Relaxed point defects in CuGe2N3 (Cmc21)

Each is one defect in a periodic cell, named by the atoms that it adds and removes. Nearby atoms may have rearranged, and its site needn't be the most stable one. Unless it was free, the lattice is the bulk crystal's, which may come from another functional.

C in place of one N atom (CCu12Ge24N35, charge -1), loosely relaxed in r2SCAN:
72
Lattice="-9.5066 0 0 -4.7533 -8.2346 0 0 0 10.3129" pbc="T T T"
Cu -4.737 -6.323 0.019
Cu -9.51 -3.616 0.027
Cu -4.722 -0.875 0.023
N -11.227 -6.339 1.846
N -7.734 -6.313 1.837
N -6.503 -3.563 1.834
N -7.76 -0.835 1.844
N -1.761 -0.813 1.845
C -3.078 -3.618 1.87
N -4.744 -6.57 2.013
N -9.489 -3.836 2.021
N -4.755 -1.023 2.021
Ge -12.682 -7.318 2.533
Ge -6.306 -7.327 2.54
Ge -11.094 -4.563 2.533
Ge -7.929 -4.576 2.54
Ge -3.207 -1.863 2.529
Ge -6.301 -1.824 2.532
Cu -9.507 -7.341 2.61
Cu -4.7 -4.59 2.58
Cu -9.532 -1.89 2.595
N -12.491 -7.417 4.413
N -6.498 -7.411 4.417
N -11.232 -4.669 4.436
N -7.74 -4.671 4.419
N -6.507 -1.923 4.41
N -3.008 -1.908 4.432
N -9.499 -7.157 4.603
N -4.757 -4.426 4.613
N -9.508 -1.661 4.591
Ge -11.063 -6.402 5.121
Ge -7.93 -6.404 5.122
Ge -6.312 -3.657 5.12
Ge -3.176 -3.659 5.101
Ge -7.937 -0.915 5.118
Ge -1.57 -0.917 5.121
Cu -4.718 -6.366 5.163
Cu -9.479 -3.608 5.167
Cu -4.734 -0.869 5.17
N -11.261 -6.325 6.998
N -7.744 -6.321 6.998
N -6.526 -3.566 6.994
N -2.993 -3.577 6.98
N -7.752 -0.835 6.996
N -1.759 -0.826 6.998
N -4.747 -6.594 7.157
N -9.506 -3.833 7.163
N -4.755 -1.087 7.163
Ge -12.691 -7.332 7.706
Ge -6.314 -7.331 7.707
Ge -11.077 -4.586 7.697
Ge -7.947 -4.584 7.705
Cu -4.775 -4.64 7.7
Ge -6.318 -1.84 7.705
Ge -3.191 -1.846 7.693
Cu -9.521 -7.381 7.754
Cu -9.528 -1.891 7.755
N -12.501 -7.419 9.581
N -6.505 -7.415 9.578
N -11.266 -4.674 9.555
N -7.756 -4.67 9.578
N -6.516 -1.926 9.576
N -3.002 -1.928 9.554
N -9.506 -7.157 9.741
N -4.764 -4.406 9.666
N -9.517 -1.664 9.745
Ge -11.066 -6.398 10.283
Ge -7.94 -6.407 10.28
Ge -6.302 -3.672 10.271
Ge -3.203 -3.67 10.302
Ge -7.948 -0.92 10.285
Ge -1.581 -0.927 10.286

C in place of one N atom (CCu12Ge24N35, charge +1), loosely relaxed in r2SCAN:
72
Lattice="-9.5066 0 0 -4.7533 -8.2346 0 0 0 10.3129" pbc="T T T"
N -4.762 -5.484 0.962
N -7.805 -6.253 1.816
N -11.214 -6.248 1.811
N -6.503 -3.488 1.839
N -3.013 -3.498 1.821
N -7.745 -0.782 1.821
N -1.762 -0.786 1.832
C -4.753 -6.428 1.923
N -9.505 -3.731 1.957
N -4.754 -0.999 2.004
Ge -12.614 -7.272 2.514
Ge -6.405 -7.276 2.518
Ge -11.066 -4.497 2.493
Ge -7.954 -4.499 2.501
Ge -6.313 -1.769 2.533
Ge -3.201 -1.778 2.527
Cu -9.545 -7.302 2.584
Cu -4.773 -4.516 2.63
Cu -9.531 -1.794 2.591
N -12.514 -7.376 4.401
N -6.5 -7.376 4.401
N -11.257 -4.63 4.379
N -7.755 -4.634 4.389
N -6.503 -1.881 4.407
N -3.007 -1.885 4.407
N -9.508 -7.131 4.576
N -4.758 -4.38 4.56
N -9.51 -1.654 4.583
Ge -11.064 -6.366 5.094
Ge -7.947 -6.369 5.1
Ge -6.337 -3.62 5.096
Ge -3.169 -3.625 5.092
Ge -7.944 -0.888 5.097
Ge -1.565 -0.89 5.096
Cu -4.724 -6.318 5.217
Cu -9.47 -3.6 5.172
Cu -4.723 -0.837 5.161
N -11.266 -6.288 6.968
N -7.747 -6.292 6.973
N -6.48 -3.557 6.989
N -3.023 -3.565 6.98
N -7.76 -0.83 6.97
N -1.75 -0.825 6.975
N -4.752 -1.062 7.146
N -4.751 -6.534 7.249
N -9.501 -3.821 7.176
Cu -4.768 -4.592 7.586
Cu -9.548 -7.365 7.74
Ge -12.66 -7.335 7.664
Ge -6.352 -7.334 7.669
Ge -11.083 -4.562 7.703
Ge -7.925 -4.563 7.705
Cu -9.545 -1.876 7.747
Ge -6.313 -1.81 7.698
Ge -3.197 -1.818 7.695
N -12.427 -7.481 9.532
N -6.572 -7.48 9.54
N -11.363 -4.654 9.566
N -7.63 -4.66 9.568
N -6.48 -1.958 9.56
N -3.037 -1.969 9.563
N -9.504 -7.15 9.725
N -9.512 -1.696 9.745
Cu -4.734 -6.874 10.008
Cu -9.451 -3.696 10.239
Ge -11.056 -6.382 10.252
Ge -7.947 -6.382 10.26
Ge -6.07 -3.721 10.273
Ge -3.438 -3.744 10.264
Ge -7.912 -0.988 10.263
Ge -1.598 -0.991 10.268
Cu -4.707 -0.92 10.3

C in place of one N atom (CCu12Ge24N35, atomic moments summing to 0.9 μB), relaxed in r2SCAN:
72
Lattice="-9.5066 0 0 -4.7533 -8.2346 0 0 0 10.3129" pbc="T T T"
Cu -4.743 -6.265 0.04
Cu -9.489 -3.593 0.018
Cu -4.737 -0.846 0.019
N -11.209 -6.333 1.85
N -6.51 -3.576 1.845
N -2.991 -3.582 1.839
N -7.739 -0.843 1.843
N -1.774 -0.839 1.845
N -7.804 -6.337 1.85
C -4.753 -6.52 1.967
N -9.501 -3.815 2.011
N -4.752 -1.105 2.008
Ge -12.69 -7.324 2.54
Ge -6.324 -7.328 2.543
Ge -11.058 -4.591 2.537
Ge -7.95 -4.593 2.538
Ge -6.322 -1.841 2.548
Ge -3.188 -1.846 2.546
Cu -9.522 -7.403 2.6
Cu -4.769 -4.707 2.608
Cu -9.527 -1.88 2.599
N -12.485 -7.423 4.429
N -6.523 -7.42 4.431
N -11.258 -4.67 4.416
N -7.75 -4.673 4.418
N -6.508 -1.922 4.423
N -2.995 -1.926 4.424
N -9.507 -7.16 4.593
N -4.755 -4.377 4.582
N -9.508 -1.662 4.594
Ge -11.066 -6.407 5.125
Ge -7.944 -6.407 5.128
Cu -4.74 -6.345 5.074
Ge -6.33 -3.654 5.127
Ge -3.173 -3.656 5.127
Ge -7.939 -0.914 5.127
Ge -1.565 -0.915 5.127
Cu -9.488 -3.608 5.173
Cu -4.736 -0.868 5.174
N -11.263 -6.313 7.002
N -7.751 -6.318 7.002
N -6.51 -3.572 7.003
N -2.998 -3.577 7.001
N -7.752 -0.832 7.004
N -1.756 -0.827 7.007
N -4.75 -6.583 7.119
N -9.502 -3.826 7.166
N -4.751 -1.089 7.165
Cu -9.527 -7.38 7.746
Ge -12.697 -7.324 7.697
Ge -6.315 -7.322 7.699
Cu -4.771 -4.665 7.734
Ge -11.067 -4.581 7.706
Ge -7.944 -4.583 7.707
Ge -6.318 -1.834 7.707
Ge -3.188 -1.835 7.705
Cu -9.522 -1.889 7.759
N -12.516 -7.393 9.579
N -6.489 -7.389 9.581
N -11.26 -4.662 9.579
N -7.748 -4.665 9.582
N -6.514 -1.906 9.578
N -2.989 -1.908 9.578
N -9.507 -7.15 9.726
N -4.754 -4.346 9.702
N -9.508 -1.65 9.745
Ge -11.062 -6.403 10.287
Ge -7.947 -6.402 10.289
Ge -6.325 -3.641 10.282
Ge -3.177 -3.641 10.28
Ge -7.943 -0.901 10.289
Ge -1.56 -0.902 10.289
